Relaxed structures: Fm-3m NiSi2(110) on Pm-3m LuMg(110)

2 cells of NiSi2(110) on 2 of LuMg(110), with [1-12] along [1-11]; the film is strained by −2.4% and −2.4% in the plane and +2.2% along its normal. The learned potential PET-MAD placed the film on the substrate, for up to three pairs of terminations. DFT then relaxed up to 6 Å on each side of the interface, with the rest of the substrate held and the rest of the film rigid, and the same atoms of each slab alone.

The interface (10 Lu, 10 Mg, 14 Ni and 28 Si atoms), relaxed in r2SCAN+rVV10:
62
Lattice="3.7097 5.2462 0 -3.7097 5.2462 0 0 0 38.4" pbc="T T F"
Mg -1.853 2.622 7.1
Mg -1.853 7.869 7.1
Lu -3.707 5.245 7.319
Lu 0.003 5.245 7.319
Lu -0.001 2.623 9.707
Lu -0.001 7.87 9.707
Mg -1.854 5.245 9.833
Mg 1.856 5.245 9.833
Lu 0 0 12.363
Mg -1.855 2.623 12.363
Mg 1.855 2.623 12.363
Lu 0 5.246 12.363
Lu 0.001 2.623 14.874
Lu 0 7.875 14.873
Mg -1.851 5.249 15.067
Mg 1.853 5.249 15.067
Mg -1.855 2.627 17.407
Mg 1.857 2.627 17.407
Lu 0.002 0.005 17.757
Lu 0.001 5.249 17.758
Ni 0.002 2.627 19.661
Si -1.853 4.002 19.696
Si 1.857 4.003 19.696
Si -1.853 6.498 19.696
Si 1.857 6.498 19.696
Ni 0.002 7.873 19.661
Si 0.002 1.363 21.599
Si 0.002 3.892 21.599
Si 0.002 6.609 21.599
Si 0.002 9.138 21.599
Ni -1.853 5.25 21.684
Ni 1.857 5.25 21.684
Ni 0.002 2.627 23.58
Si -1.853 3.971 23.58
Si 1.857 3.971 23.58
Si -1.853 6.529 23.579
Si 1.857 6.529 23.579
Ni 0.002 7.873 23.58
Si 0.002 1.343 25.515
Si 0.003 3.912 25.515
Ni -1.853 5.251 25.515
Ni 1.857 5.251 25.515
Si 0.002 6.589 25.515
Si 0.003 9.158 25.515
Ni 0.001 2.629 27.427
Si -1.852 3.951 27.427
Si 1.858 3.951 27.427
Si -1.853 6.552 27.425
Si 1.857 6.552 27.425
Ni 0.001 7.875 27.427
Ni -1.852 5.253 29.258
Ni 1.858 5.253 29.258
Si 0.003 1.338 29.411
Si 0.004 3.922 29.409
Si 0.003 6.584 29.411
Si 0.004 9.169 29.409
Ni 0.005 2.632 31.236
Ni 0.005 7.879 31.236
Si -1.849 4.037 31.343
Si 1.861 4.037 31.343
Si -1.848 6.473 31.345
Si 1.861 6.473 31.345

The slab of Pm-3m LuMg(110) alone (10 Lu and 10 Mg atoms), relaxed in r2SCAN+rVV10:
20
Lattice="3.7097 5.2462 0 -3.7097 5.2462 0 0 0 24" pbc="T T F"
Mg -1.853 2.622 6.733
Mg -1.853 7.869 6.733
Lu -3.707 5.245 6.952
Lu 0.003 5.245 6.952
Lu -0.001 2.623 9.34
Lu -0.001 7.87 9.34
Mg -1.854 5.245 9.466
Mg 1.856 5.245 9.466
Lu 0 0 11.996
Mg -1.855 2.623 11.996
Mg 1.855 2.623 11.996
Lu 0 5.246 11.996
Mg -1.856 5.247 14.545
Mg 1.853 5.247 14.545
Lu -0.002 2.624 14.717
Lu -0.002 7.87 14.717
Lu -0.001 5.247 17.071
Lu 3.708 5.247 17.071
Mg 1.854 2.623 17.363
Mg 1.854 7.869 17.363

The strained slab of Fm-3m NiSi2(110) alone (14 Ni and 28 Si atoms), relaxed in r2SCAN+rVV10:
42
Lattice="3.7097 5.2462 0 -3.7097 5.2462 0 0 0 25.6" pbc="T T F"
Si -1.85 4.027 6.976
Si 1.859 4.027 6.976
Si -1.85 6.472 6.976
Si 1.86 6.473 6.976
Ni 0.005 2.627 7.052
Ni 0.005 7.873 7.052
Si 0.004 1.337 8.883
Si 0.004 3.915 8.883
Si 0.004 6.584 8.883
Si 0.004 9.162 8.883
Ni -1.85 5.249 9.031
Ni 1.859 5.249 9.031
Ni 0.004 2.626 10.875
Si -1.851 3.958 10.876
Si 1.858 3.959 10.875
Si -1.851 6.54 10.875
Si 1.858 6.54 10.875
Ni 0.004 7.872 10.875
Si 0.003 1.341 12.801
Si 0.003 3.911 12.801
Ni -1.852 5.249 12.801
Ni 1.858 5.249 12.801
Si 0.003 6.587 12.801
Si 0.003 9.157 12.801
Ni 0.002 2.627 14.713
Si -1.852 3.949 14.713
Si 1.858 3.949 14.713
Si -1.852 6.55 14.711
Si 1.857 6.55 14.711
Ni 0.002 7.873 14.713
Ni -1.851 5.251 16.544
Ni 1.859 5.252 16.544
Si 0.004 1.337 16.698
Si 0.005 3.921 16.695
Si 0.004 6.583 16.698
Si 0.005 9.167 16.695
Ni 0.006 2.631 18.522
Ni 0.006 7.877 18.522
Si -1.848 4.035 18.629
Si 1.861 4.035 18.629
Si -1.848 6.471 18.631
Si 1.862 6.471 18.631
